Relaxed structures from a DFT study of an adlayer of Al(CH3) on Rh(111)

They can include metastable forms and reference structures, such as a clean host or a free molecule. Learned potentials proposed many of the starting structures, and made any amorphous part.

A slab (Al9C9H27Rh64), relaxed in rev-vdW-DF2 with the first 32 atoms held:
109
Lattice="10.7803 0 0 -5.3901 9.336 0 0 0 25" pbc="T T F"
Rh 0 1.556 6
Rh 2.695 1.556 6
Rh 5.39 1.556 6
Rh 8.085 1.556 6
Rh -1.347 3.89 6
Rh 1.347 3.89 6
Rh 4.043 3.89 6
Rh 6.738 3.89 6
Rh -2.695 6.224 6
Rh 0 6.224 6
Rh 2.695 6.224 6
Rh 5.39 6.224 6
Rh -4.043 8.558 6
Rh -1.348 8.558 6
Rh 1.348 8.558 6
Rh 4.043 8.558 6
Rh 1.347 0.778 8.2
Rh 4.043 0.778 8.2
Rh 6.738 0.778 8.2
Rh 9.433 0.778 8.2
Rh 0 3.112 8.2
Rh 2.695 3.112 8.2
Rh 5.39 3.112 8.2
Rh 8.085 3.112 8.2
Rh -1.347 5.446 8.2
Rh 1.347 5.446 8.2
Rh 4.043 5.446 8.2
Rh 6.738 5.446 8.2
Rh -2.695 7.78 8.2
Rh 0 7.78 8.2
Rh 2.695 7.78 8.2
Rh 5.39 7.78 8.2
Rh 6.739 2.353 10.3
Rh -0.015 9.327 10.3
Rh 2.717 9.323 10.321
Rh 2.683 0 10.406
Rh -1.341 2.349 10.372
Rh 1.339 2.348 10.401
Rh 4.032 2.34 10.351
Rh -2.694 4.673 10.395
Rh 0.006 4.665 10.427
Rh 2.679 4.668 10.402
Rh 5.383 4.678 10.408
Rh -1.351 6.998 10.395
Rh 1.339 6.989 10.373
Rh 4.046 6.999 10.423
Rh -5.386 9.334 10.422
Rh 6.731 7.006 10.451
Rh 5.442 1.527 12.451
Rh 8.022 1.532 12.468
Rh 6.721 3.84 12.54
Rh -1.311 8.598 12.537
Rh 1.336 8.625 12.468
Rh -0.038 1.562 12.645
Rh 2.723 1.559 12.607
Rh 4.053 3.865 12.612
Rh -2.705 6.23 12.65
Rh 2.672 6.254 12.648
Rh 3.994 8.586 12.602
Rh -1.406 3.887 12.709
Rh 1.357 3.885 12.685
Rh -0.026 6.277 12.709
Rh -4.033 8.598 12.849
Rh 5.362 6.196 12.853
Al 4.303 2.177 14.442
Al 9.14 2.113 14.485
Al 6.949 5.133 14.545
Al 1.396 7.369 14.486
Al -2.319 7.757 14.541
Al 1.379 1.269 14.574
Al -0.085 4.718 14.57
Al 3.641 5.179 14.58
Al 5.19 7.9 14.622
H 5.475 0.883 16.259
C 4.921 1.832 16.281
C 8.733 1.793 16.387
C 1.452 7.888 16.386
C 1.48 1.618 16.523
H 7.641 1.755 16.509
C 3.376 4.937 16.53
C 6.937 4.884 16.508
C -2.112 7.895 16.501
H 1.978 8.849 16.466
H 5.621 2.619 16.59
C -0.198 4.773 16.55
C 5.06 7.972 16.598
H 9.138 0.825 16.706
H 1.99 2.575 16.697
H 2.304 4.828 16.742
H 7.431 3.944 16.781
H -1.257 4.804 16.841
H 0.44 8.025 16.785
H -1.584 8.822 16.76
H 3.879 4.037 16.903
H 5.907 4.843 16.886
H -1.535 7.051 16.901
H 4.016 7.979 16.935
H 2.046 0.836 17.046
H 0.484 1.679 16.979
H 4.13 1.761 17.038
H 0.253 3.891 17.021
H 0.287 5.666 16.965
H 7.451 5.7 17.031
H 5.55 7.091 17.036
H 1.969 7.158 17.022
H -3.088 7.91 17.005
H 5.552 8.863 17.005
H 9.13 2.564 17.06
H 3.745 5.792 17.11

A slab (Al9C9H27Rh64), relaxed in rev-vdW-DF2 with the first 32 atoms held:
109
Lattice="10.7803 0 0 -5.3901 9.336 0 0 0 25" pbc="T T F"
Rh 0 1.556 6
Rh 2.695 1.556 6
Rh 5.39 1.556 6
Rh 8.085 1.556 6
Rh -1.347 3.89 6
Rh 1.347 3.89 6
Rh 4.043 3.89 6
Rh 6.738 3.89 6
Rh -2.695 6.224 6
Rh 0 6.224 6
Rh 2.695 6.224 6
Rh 5.39 6.224 6
Rh -4.043 8.558 6
Rh -1.348 8.558 6
Rh 1.348 8.558 6
Rh 4.043 8.558 6
Rh 1.347 0.778 8.2
Rh 4.043 0.778 8.2
Rh 6.738 0.778 8.2
Rh 9.433 0.778 8.2
Rh 0 3.112 8.2
Rh 2.695 3.112 8.2
Rh 5.39 3.112 8.2
Rh 8.085 3.112 8.2
Rh -1.347 5.446 8.2
Rh 1.347 5.446 8.2
Rh 4.043 5.446 8.2
Rh 6.738 5.446 8.2
Rh -2.695 7.78 8.2
Rh 0 7.78 8.2
Rh 2.695 7.78 8.2
Rh 5.39 7.78 8.2
Rh -0.024 4.664 10.311
Rh 2.701 4.664 10.293
Rh 1.34 7.024 10.311
Rh 5.384 0.002 10.406
Rh 8.089 0.009 10.414
Rh 1.348 2.321 10.363
Rh 4.04 2.329 10.392
Rh 6.738 2.334 10.444
Rh 9.428 2.327 10.414
Rh 5.394 4.673 10.392
Rh 8.08 4.673 10.407
Rh -4.042 7.014 10.424
Rh -1.371 7.015 10.387
Rh 4.055 7.008 10.364
Rh -5.377 9.328 10.41
Rh -2.705 9.329 10.422
Rh 3.974 3.929 12.515
Rh 1.335 3.959 12.454
Rh 0.049 6.196 12.477
Rh 2.629 6.199 12.455
Rh -0.002 1.578 12.633
Rh -1.313 3.906 12.563
Rh 1.351 8.52 12.563
Rh 4.022 8.549 12.632
Rh 2.684 1.615 12.667
Rh 5.358 1.574 12.674
Rh 6.707 3.908 12.674
Rh -2.67 6.19 12.705
Rh 5.334 6.204 12.673
Rh -4.056 8.566 12.746
Rh -1.305 8.553 12.7
Rh 8.09 1.554 12.88
Al 1.276 2.703 14.466
Al 5.111 3.276 14.507
Al -1.021 6.814 14.502
Al 3.678 6.887 14.468
Al 2.861 0.158 14.576
Al 6.5 0.519 14.563
Al 9.743 0.598 14.593
Al 8.193 3.45 14.565
Al 6.683 6.789 14.583
C 1.209 3.329 16.333
H 2.012 6.607 16.347
C 3.111 6.632 16.337
H 1.727 4.298 16.378
C -0.644 6.608 16.427
C 6.515 0.361 16.533
C 10.038 0.421 16.545
C 4.836 3.442 16.456
C 8.346 3.519 16.537
C 2.928 0.32 16.552
H 0.166 3.494 16.634
H -0.068 5.686 16.585
C 6.602 6.651 16.562
H 3.761 3.458 16.677
H 3.47 5.668 16.722
H 3.463 1.238 16.829
H 5.272 4.38 16.825
H -0.043 7.447 16.797
H 1.656 8.789 16.846
H 5.239 8.855 16.75
H 5.5 0.323 16.946
H 8.874 2.634 16.914
H -1.879 4.406 16.867
H 7.093 5.723 16.882
H 5.568 6.625 16.927
H 1.919 0.375 16.982
H 7.031 1.223 16.978
H -0.194 1.279 16.954
H 5.286 2.614 17.018
H 7.358 3.542 17.013
H -1.556 6.552 17.035
H 3.448 7.419 17.023
H -1.941 8.807 17.013
H 9.091 0.333 17.094
H 1.672 2.651 17.061
H -3.669 7.486 17.058

A slab (Al9C9H27Rh64), relaxed in rev-vdW-DF2 with the first 32 atoms held:
109
Lattice="10.7803 0 0 -5.3901 9.336 0 0 0 25" pbc="T T F"
Rh 0 1.556 6
Rh 2.695 1.556 6
Rh 5.39 1.556 6
Rh 8.085 1.556 6
Rh -1.347 3.89 6
Rh 1.347 3.89 6
Rh 4.043 3.89 6
Rh 6.738 3.89 6
Rh -2.695 6.224 6
Rh 0 6.224 6
Rh 2.695 6.224 6
Rh 5.39 6.224 6
Rh -4.043 8.558 6
Rh -1.348 8.558 6
Rh 1.348 8.558 6
Rh 4.043 8.558 6
Rh 1.347 0.778 8.2
Rh 4.043 0.778 8.2
Rh 6.738 0.778 8.2
Rh 9.433 0.778 8.2
Rh 0 3.112 8.2
Rh 2.695 3.112 8.2
Rh 5.39 3.112 8.2
Rh 8.085 3.112 8.2
Rh -1.347 5.446 8.2
Rh 1.347 5.446 8.2
Rh 4.043 5.446 8.2
Rh 6.738 5.446 8.2
Rh -2.695 7.78 8.2
Rh 0 7.78 8.2
Rh 2.695 7.78 8.2
Rh 5.39 7.78 8.2
Rh 8.099 0.005 10.329
Rh 4.029 2.352 10.342
Rh 6.735 2.353 10.328
Rh -0.005 9.319 10.281
Rh -0.002 0.009 10.415
Rh -1.342 2.354 10.396
Rh 1.343 2.351 10.408
Rh -2.683 4.665 10.404
Rh 2.669 4.668 10.411
Rh 5.385 4.671 10.389
Rh -1.34 6.981 10.385
Rh 1.343 6.98 10.378
Rh 4.048 7 10.421
Rh 6.735 7.003 10.433
Rh -2.707 9.333 10.372
Rh -0.001 4.662 10.453
Rh 5.386 1.506 12.446
Rh 8.013 1.539 12.508
Rh -1.311 8.591 12.499
Rh 1.328 8.627 12.458
Rh -0.019 1.549 12.643
Rh 2.752 1.533 12.552
Rh 4.063 3.866 12.608
Rh 6.69 3.861 12.595
Rh -2.701 6.259 12.637
Rh 3.99 8.601 12.603
Rh 5.373 6.221 12.652
Rh -0.013 6.283 12.723
Rh 2.698 6.266 12.659
Rh -4.033 8.589 12.732
Rh -1.408 3.888 12.835
Rh 1.373 3.877 12.851
Al 1.478 1.922 14.538
Al 9.222 1.947 14.519
Al 5.36 2.789 14.455
Al 1.46 7.429 14.489
Al 5.238 7.85 14.537
Al -2.41 7.89 14.51
Al 3.073 4.82 14.573
Al 7.642 4.852 14.555
Al -0.06 4.781 14.659
H 5.827 1.075 16.239
C 5.291 2.034 16.272
C -2.017 8.024 16.439
C 1.578 7.963 16.383
H 2.152 8.899 16.43
C 1.642 1.79 16.506
H 4.246 1.82 16.531
C 8.918 1.782 16.464
C 3.365 4.91 16.534
C 7.195 4.905 16.488
C 5.21 7.946 16.511
C -0.113 4.883 16.645
H 6.104 4.953 16.607
H -1.447 8.945 16.626
H 7.84 1.784 16.674
H 2.189 0.882 16.79
H 3.955 5.802 16.776
H -1.402 7.176 16.764
H 0.586 8.154 16.81
H -5.059 8.861 16.838
H 9.336 0.847 16.856
H 2.187 2.651 16.913
H 3.913 4.037 16.91
H 4.185 7.97 16.902
H 0.66 1.756 16.994
H -1.409 2.614 17.019
H 7.549 4.008 17.012
H -1.147 4.888 17.012
H -3.156 5.782 16.988
H 0.375 5.792 17.02
H 5.731 7.092 16.964
H 2.085 7.221 17.013
H 5.724 2.654 17.067
H 0.395 4.019 17.091
H 2.421 4.974 17.088
H -2.922 8.046 17.06

A slab (Al9C9H27Rh64), relaxed in rev-vdW-DF2 with the first 32 atoms held:
109
Lattice="10.7803 0 0 -5.3901 9.336 0 0 0 25" pbc="T T F"
Rh 0 1.556 6
Rh 2.695 1.556 6
Rh 5.39 1.556 6
Rh 8.085 1.556 6
Rh -1.347 3.89 6
Rh 1.347 3.89 6
Rh 4.043 3.89 6
Rh 6.738 3.89 6
Rh -2.695 6.224 6
Rh 0 6.224 6
Rh 2.695 6.224 6
Rh 5.39 6.224 6
Rh -4.043 8.558 6
Rh -1.348 8.558 6
Rh 1.348 8.558 6
Rh 4.043 8.558 6
Rh 1.347 0.778 8.2
Rh 4.043 0.778 8.2
Rh 6.738 0.778 8.2
Rh 9.433 0.778 8.2
Rh 0 3.112 8.2
Rh 2.695 3.112 8.2
Rh 5.39 3.112 8.2
Rh 8.085 3.112 8.2
Rh -1.347 5.446 8.2
Rh 1.347 5.446 8.2
Rh 4.043 5.446 8.2
Rh 6.738 5.446 8.2
Rh -2.695 7.78 8.2
Rh 0 7.78 8.2
Rh 2.695 7.78 8.2
Rh 5.39 7.78 8.2
Rh -0.027 4.657 10.323
Rh 2.703 4.656 10.3
Rh 1.337 7.019 10.299
Rh 4.044 7.005 10.347
Rh 0.01 0.002 10.399
Rh 5.381 0.003 10.396
Rh 8.086 0.011 10.401
Rh 1.35 2.321 10.375
Rh 4.041 2.33 10.395
Rh 6.74 2.338 10.447
Rh 9.424 2.332 10.424
Rh 5.397 4.667 10.405
Rh 8.076 4.666 10.425
Rh -4.04 7.014 10.399
Rh -1.362 7.018 10.38
Rh -2.707 9.333 10.428
Rh 3.98 3.938 12.533
Rh 1.332 3.954 12.47
Rh 0.046 6.195 12.474
Rh 2.626 6.196 12.45
Rh 1.354 8.505 12.527
Rh -0.004 1.575 12.648
Rh 5.376 1.567 12.63
Rh -1.329 3.91 12.605
Rh -2.685 6.225 12.641
Rh 5.341 6.232 12.612
Rh 4.019 8.537 12.603
Rh 2.699 1.612 12.721
Rh -4.069 8.552 12.67
Rh -1.3 8.55 12.732
Rh 8.084 1.523 12.863
Rh 6.699 3.928 12.864
Al 3.757 6.865 14.442
Al 6.441 0.44 14.53
Al 1.261 2.691 14.487
Al 4.957 3.069 14.537
Al -1.088 6.756 14.489
Al 2.743 0.04 14.573
Al 9.769 0.519 14.581
Al 8.244 3.222 14.632
Al 6.673 5.91 14.58
H 2.016 6.486 16.218
C 3.115 6.485 16.265
C 1.165 3.198 16.39
C -0.695 6.449 16.395
C 6.471 0.199 16.491
C 10.024 0.236 16.526
C 4.739 3.206 16.498
H 1.672 4.165 16.519
H -0.129 5.512 16.485
C 6.573 6.261 16.529
C 2.821 0.104 16.554
C 8.352 3.286 16.608
H 3.433 5.477 16.563
H 0.119 3.325 16.694
H -3.775 7.245 16.747
H 1.626 8.616 16.746
H 5.209 8.651 16.691
H 3.677 3.25 16.767
H -0.074 7.256 16.803
H 5.456 0.12 16.902
H 3.371 1.005 16.855
H 5.219 4.12 16.873
H 5.536 6.27 16.888
H 9.064 0.13 17.047
H 1.825 0.15 17.01
H 6.975 1.04 16.985
H -0.205 1.065 16.989
H 5.186 2.354 17.025
H 8.87 2.409 17.015
H 7.338 3.301 17.033
H -1.902 4.183 16.959
H -1.597 6.37 17.016
H 3.437 7.192 17.04
H -2.043 8.571 16.971
H 1.629 2.469 17.066
H 7.124 5.515 17.115

A slab (Al10C10H30Rh64), relaxed in rev-vdW-DF2 with the first 32 atoms held:
114
Lattice="10.7803 0 0 -5.3901 9.336 0 0 0 25" pbc="T T F"
Rh 0 1.556 6
Rh 2.695 1.556 6
Rh 5.39 1.556 6
Rh 8.085 1.556 6
Rh -1.347 3.89 6
Rh 1.347 3.89 6
Rh 4.043 3.89 6
Rh 6.738 3.89 6
Rh -2.695 6.224 6
Rh 0 6.224 6
Rh 2.695 6.224 6
Rh 5.39 6.224 6
Rh -4.043 8.558 6
Rh -1.348 8.558 6
Rh 1.348 8.558 6
Rh 4.043 8.558 6
Rh 1.347 0.778 8.2
Rh 4.043 0.778 8.2
Rh 6.738 0.778 8.2
Rh 9.433 0.778 8.2
Rh 0 3.112 8.2
Rh 2.695 3.112 8.2
Rh 5.39 3.112 8.2
Rh 8.085 3.112 8.2
Rh -1.347 5.446 8.2
Rh 1.347 5.446 8.2
Rh 4.043 5.446 8.2
Rh 6.738 5.446 8.2
Rh -2.695 7.78 8.2
Rh 0 7.78 8.2
Rh 2.695 7.78 8.2
Rh 5.39 7.78 8.2
Rh 8.079 4.672 10.331
Rh 2.698 0.008 10.42
Rh 5.398 0 10.399
Rh -1.343 2.328 10.351
Rh 1.355 2.329 10.389
Rh 4.037 2.329 10.421
Rh 6.738 2.33 10.363
Rh 0.005 4.67 10.35
Rh 2.69 4.688 10.384
Rh 5.378 4.684 10.372
Rh -1.345 7.008 10.365
Rh 1.352 7.002 10.404
Rh 4.036 7.006 10.436
Rh 6.719 7.002 10.371
Rh 2.698 9.332 10.403
Rh 5.374 9.325 10.385
Rh 8.082 1.615 12.539
Rh 6.738 3.898 12.549
Rh -0.055 6.2 12.54
Rh -0.006 1.577 12.573
Rh -1.354 3.894 12.55
Rh 1.309 3.88 12.576
Rh 4.037 3.899 12.593
Rh -2.702 6.221 12.551
Rh 5.41 6.211 12.628
Rh -4.042 8.544 12.596
Rh 2.685 1.561 12.726
Rh 5.411 1.588 12.658
Rh -1.354 8.539 12.655
Rh 1.311 8.581 12.659
Rh 2.658 6.211 12.811
Rh 4.035 8.595 12.815
Al -2.679 4.658 14.447
Al 0.287 0.196 14.535
Al 7.857 0.317 14.53
Al -0.099 3.13 14.481
Al 5.46 3.329 14.504
Al 2.63 4.325 14.535
Al 0.97 7.035 14.529
Al -2.767 7.622 14.506
Al 4.294 0.657 14.576
Al 4.186 6.918 14.61
C -0.316 3.066 16.439
C 8.054 4.668 16.418
C 0.537 0.259 16.496
C 7.772 0.6 16.485
C 5.38 3.538 16.465
C 2.444 4.066 16.488
C 0.762 6.869 16.487
C -2.688 7.568 16.478
C 4.446 0.698 16.553
C 4.297 6.919 16.591
H 1.448 0.835 16.713
H 7.439 1.625 16.694
H -1.223 2.507 16.684
H 2.432 2.986 16.694
H 5.336 4.603 16.714
H 0.133 6.002 16.728
H 8.065 3.652 16.817
H -1.867 5.197 16.831
H 7.155 5.161 16.783
H -1.754 7.099 16.799
H 5.342 1.229 16.867
H 0.525 2.587 16.93
H 4.499 3.058 16.876
H -0.411 4.068 16.86
H 1.519 4.494 16.868
H 5.317 6.715 16.942
H -3.516 6.987 16.888
H 0.29 7.754 16.922
H -4.736 8.604 16.923
H -2.738 8.559 16.914
H 8.746 0.467 16.964
H -0.29 0.743 17.013
H 3.577 1.195 17.01
H 6.248 3.107 16.968
H 3.641 6.17 17.037
H 1.728 6.735 16.987
H 3.994 7.893 16.99
H -0.892 9.029 16.969
H 1.682 9.249 16.972
H 3.264 4.494 17.061

A slab (Al10C10H30Rh64), relaxed in rev-vdW-DF2 with the first 32 atoms held:
114
Lattice="10.7803 0 0 -5.3901 9.336 0 0 0 25" pbc="T T F"
Rh 0 1.556 6
Rh 2.695 1.556 6
Rh 5.39 1.556 6
Rh 8.085 1.556 6
Rh -1.347 3.89 6
Rh 1.347 3.89 6
Rh 4.043 3.89 6
Rh 6.738 3.89 6
Rh -2.695 6.224 6
Rh 0 6.224 6
Rh 2.695 6.224 6
Rh 5.39 6.224 6
Rh -4.043 8.558 6
Rh -1.348 8.558 6
Rh 1.348 8.558 6
Rh 4.043 8.558 6
Rh 1.347 0.778 8.2
Rh 4.043 0.778 8.2
Rh 6.738 0.778 8.2
Rh 9.433 0.778 8.2
Rh 0 3.112 8.2
Rh 2.695 3.112 8.2
Rh 5.39 3.112 8.2
Rh 8.085 3.112 8.2
Rh -1.347 5.446 8.2
Rh 1.347 5.446 8.2
Rh 4.043 5.446 8.2
Rh 6.738 5.446 8.2
Rh -2.695 7.78 8.2
Rh 0 7.78 8.2
Rh 2.695 7.78 8.2
Rh 5.39 7.78 8.2
Rh 8.081 4.671 10.333
Rh 2.692 0.005 10.396
Rh 1.35 2.334 10.398
Rh 4.038 2.332 10.395
Rh 6.741 2.325 10.362
Rh 9.423 2.327 10.362
Rh 0.004 4.678 10.363
Rh 2.695 4.69 10.389
Rh 5.384 4.682 10.361
Rh -1.338 7.001 10.361
Rh 1.351 7.007 10.427
Rh 4.035 7.006 10.431
Rh 6.723 7.002 10.362
Rh 0.014 9.324 10.389
Rh 2.693 9.33 10.426
Rh 5.367 9.331 10.389
Rh -0.015 1.596 12.593
Rh 2.684 1.563 12.614
Rh 5.381 1.578 12.59
Rh 8.073 1.607 12.571
Rh -1.361 3.898 12.562
Rh 1.324 3.887 12.59
Rh 4.067 3.883 12.592
Rh 6.735 3.896 12.557
Rh -2.701 6.223 12.557
Rh -0.049 6.206 12.571
Rh 5.427 6.205 12.585
Rh -1.384 8.543 12.594
Rh -4.037 8.554 12.589
Rh 2.691 6.197 12.806
Rh 1.308 8.578 12.811
Rh 4.062 8.579 12.806
Al 0.339 0.228 14.534
Al 5.021 0.192 14.537
Al 5.485 3.139 14.495
Al -0.081 3.2 14.496
Al 2.706 4.262 14.534
Al 8.077 4.673 14.458
Al -2.742 7.684 14.495
Al 8.079 0.274 14.585
Al 1.11 6.867 14.585
Al 4.266 6.877 14.589
C 8.075 4.675 16.429
C 4.667 0.249 16.482
C 0.56 0.505 16.481
C 5.662 3.049 16.456
C -0.091 3.397 16.458
C 2.833 3.932 16.481
C -2.905 7.577 16.457
C 8.142 0.493 16.554
H 3.736 0.812 16.647
H 1.513 1.029 16.648
H 2.812 2.845 16.648
C 4.42 6.71 16.559
C 0.886 6.819 16.554
H 6.558 2.478 16.714
H -0.044 4.458 16.719
H -3.847 7.087 16.72
H 8.517 1.49 16.82
H 8.049 3.658 16.822
H -1.811 5.161 16.821
H 7.207 5.206 16.822
H 5.096 5.886 16.824
H -0.165 6.648 16.819
H -0.238 1.113 16.897
H 4.805 2.568 16.915
H 0.755 2.894 16.916
H -0.999 2.982 16.899
H 5.757 4.043 16.898
H 3.758 4.32 16.899
H -2.091 6.998 16.896
H -2.891 8.561 16.915
H -0.851 8.59 16.901
H 7.157 0.379 17.011
H 5.452 0.745 17.05
H 2.01 4.366 17.046
H 1.475 6.024 17.017
H 3.447 6.508 17.019
H 4.816 7.619 17.018
H 1.198 7.765 17.011
H -4.794 8.912 17.048
H 3.413 9.088 17.016

A slab (Al10C10H30Rh64), relaxed in rev-vdW-DF2 with the first 32 atoms held:
114
Lattice="10.7803 0 0 -5.3901 9.336 0 0 0 25" pbc="T T F"
Rh 0 1.556 6
Rh 2.695 1.556 6
Rh 5.39 1.556 6
Rh 8.085 1.556 6
Rh -1.347 3.89 6
Rh 1.347 3.89 6
Rh 4.043 3.89 6
Rh 6.738 3.89 6
Rh -2.695 6.224 6
Rh 0 6.224 6
Rh 2.695 6.224 6
Rh 5.39 6.224 6
Rh -4.043 8.558 6
Rh -1.348 8.558 6
Rh 1.348 8.558 6
Rh 4.043 8.558 6
Rh 1.347 0.778 8.2
Rh 4.043 0.778 8.2
Rh 6.738 0.778 8.2
Rh 9.433 0.778 8.2
Rh 0 3.112 8.2
Rh 2.695 3.112 8.2
Rh 5.39 3.112 8.2
Rh 8.085 3.112 8.2
Rh -1.347 5.446 8.2
Rh 1.347 5.446 8.2
Rh 4.043 5.446 8.2
Rh 6.738 5.446 8.2
Rh -2.695 7.78 8.2
Rh 0 7.78 8.2
Rh 2.695 7.78 8.2
Rh 5.39 7.78 8.2
Rh 5.398 0 10.338
Rh 4.035 2.341 10.34
Rh 6.742 2.334 10.344
Rh 8.092 0.001 10.37
Rh -1.342 2.349 10.38
Rh 1.343 2.35 10.385
Rh -0.004 4.663 10.433
Rh 2.671 4.67 10.384
Rh 5.387 4.679 10.374
Rh 8.083 4.662 10.388
Rh -4.044 7.006 10.419
Rh -1.345 6.999 10.388
Rh 1.333 6.99 10.374
Rh 4.047 7.01 10.418
Rh -2.697 9.332 10.39
Rh 5.388 9.331 10.417
Rh 5.394 1.554 12.545
Rh 6.678 3.866 12.526
Rh -1.32 8.59 12.532
Rh 8.054 1.55 12.562
Rh 0.006 1.557 12.599
Rh 2.709 1.565 12.569
Rh 4.035 3.898 12.559
Rh -2.71 6.239 12.609
Rh 2.685 6.233 12.608
Rh 1.34 8.582 12.559
Rh 4.02 8.58 12.65
Rh 1.358 3.881 12.686
Rh 5.379 6.21 12.73
Rh -0.029 6.253 12.71
Rh -1.406 3.882 12.783
Rh -4.013 8.579 12.815
Al 4.122 2.342 14.449
Al 6.686 0.795 14.473
Al 1.421 1.107 14.55
Al 9.373 2.033 14.518
Al 7.643 4.776 14.503
Al 3.847 5.272 14.533
Al 1.44 7.177 14.508
Al -2.296 7.696 14.522
Al -0.001 4.669 14.603
Al 5.301 7.81 14.609
C 6.741 0.797 16.445
C 4.346 2.404 16.405
C 7.267 4.745 16.439
C 1.632 1.323 16.505
C 9.466 1.823 16.481
C 3.633 5.22 16.5
C 1.448 7.236 16.482
C -2.01 7.838 16.469
H 5.259 2.957 16.641
C -0.19 4.659 16.584
H 6.217 5.021 16.581
C 5.276 7.807 16.593
H 9.501 0.759 16.738
H 1.665 2.395 16.737
H 2.73 4.64 16.73
H -1.408 8.73 16.691
H 7.638 0.302 16.81
H 4.436 1.401 16.823
H 6.736 1.815 16.836
H -1.467 6.967 16.848
H 2.297 7.822 16.844
H 5.881 0.273 16.866
H 2.558 0.871 16.859
H -0.424 2.294 16.882
H 3.515 2.889 16.905
H 7.407 3.747 16.872
H -1.093 4.128 16.883
H 1.526 6.247 16.918
H 3.508 6.213 16.918
H 0.532 7.7 16.855
H 8.608 2.267 16.986
H 4.471 4.749 17.016
H -2.902 5.449 17.015
H -0.272 5.673 16.975
H 5.581 6.83 16.984
H -2.949 7.911 17.028
H 4.282 8.035 16.999
H -4.809 8.545 16.993
H 0.815 0.896 17.081
H 0.664 4.184 17.09

A slab (Al10C10H30Rh64), relaxed in rev-vdW-DF2 with the first 32 atoms held:
114
Lattice="10.7803 0 0 -5.3901 9.336 0 0 0 25" pbc="T T F"
Rh 0 1.556 6
Rh 2.695 1.556 6
Rh 5.39 1.556 6
Rh 8.085 1.556 6
Rh -1.347 3.89 6
Rh 1.347 3.89 6
Rh 4.043 3.89 6
Rh 6.738 3.89 6
Rh -2.695 6.224 6
Rh 0 6.224 6
Rh 2.695 6.224 6
Rh 5.39 6.224 6
Rh -4.043 8.558 6
Rh -1.348 8.558 6
Rh 1.348 8.558 6
Rh 4.043 8.558 6
Rh 1.347 0.778 8.2
Rh 4.043 0.778 8.2
Rh 6.738 0.778 8.2
Rh 9.433 0.778 8.2
Rh 0 3.112 8.2
Rh 2.695 3.112 8.2
Rh 5.39 3.112 8.2
Rh 8.085 3.112 8.2
Rh -1.347 5.446 8.2
Rh 1.347 5.446 8.2
Rh 4.043 5.446 8.2
Rh 6.738 5.446 8.2
Rh -2.695 7.78 8.2
Rh 0 7.78 8.2
Rh 2.695 7.78 8.2
Rh 5.39 7.78 8.2
Rh 8.079 4.672 10.331
Rh 2.698 0.008 10.42
Rh 5.397 0 10.399
Rh -1.343 2.328 10.351
Rh 1.355 2.329 10.388
Rh 4.037 2.329 10.421
Rh 6.738 2.331 10.363
Rh 0.005 4.67 10.35
Rh 2.69 4.687 10.384
Rh 5.378 4.684 10.372
Rh -1.345 7.008 10.365
Rh 1.352 7.002 10.404
Rh 4.036 7.006 10.436
Rh 6.719 7.002 10.371
Rh 2.698 9.332 10.403
Rh 5.374 9.325 10.385
Rh 8.082 1.615 12.538
Rh 6.738 3.898 12.549
Rh -0.055 6.2 12.54
Rh -0.006 1.577 12.573
Rh -1.354 3.894 12.55
Rh 1.309 3.88 12.575
Rh 4.037 3.899 12.594
Rh -2.702 6.221 12.551
Rh 5.41 6.211 12.628
Rh -4.042 8.544 12.596
Rh 2.685 1.562 12.725
Rh 5.411 1.588 12.658
Rh -1.354 8.539 12.655
Rh 1.311 8.581 12.658
Rh 2.658 6.211 12.811
Rh 4.035 8.595 12.815
Al -2.678 4.658 14.447
Al 0.286 0.196 14.535
Al 7.856 0.317 14.53
Al -0.098 3.13 14.481
Al 5.461 3.329 14.505
Al 2.629 4.326 14.535
Al 0.969 7.036 14.529
Al -2.767 7.621 14.506
Al 4.289 0.66 14.576
Al 4.186 6.918 14.61
C -0.313 3.065 16.439
C 8.056 4.666 16.418
C 0.537 0.258 16.496
C 7.771 0.601 16.485
C 5.381 3.538 16.466
C 2.445 4.067 16.488
C 0.761 6.87 16.488
C -2.689 7.566 16.478
C 4.443 0.699 16.553
C 4.295 6.92 16.591
H 1.448 0.833 16.713
H 7.437 1.626 16.693
H -1.22 2.506 16.685
H 2.433 2.988 16.694
H 5.338 4.603 16.714
H 0.132 6.003 16.728
H 8.068 3.65 16.815
H -1.864 5.195 16.831
H 7.158 5.158 16.785
H -1.755 7.097 16.799
H 5.34 1.229 16.866
H 0.529 2.586 16.929
H 4.5 3.06 16.877
H -0.408 4.067 16.86
H 1.52 4.496 16.868
H 5.315 6.715 16.943
H -3.518 6.985 16.887
H 0.288 7.755 16.922
H -4.736 8.602 16.923
H -2.739 8.557 16.915
H 8.745 0.469 16.963
H -0.289 0.742 17.014
H 3.575 1.196 17.012
H 6.249 3.108 16.968
H 3.638 6.172 17.037
H 1.727 6.737 16.987
H 3.993 7.895 16.989
H -0.896 9.03 16.967
H 1.682 9.249 16.973
H 3.266 4.496 17.059
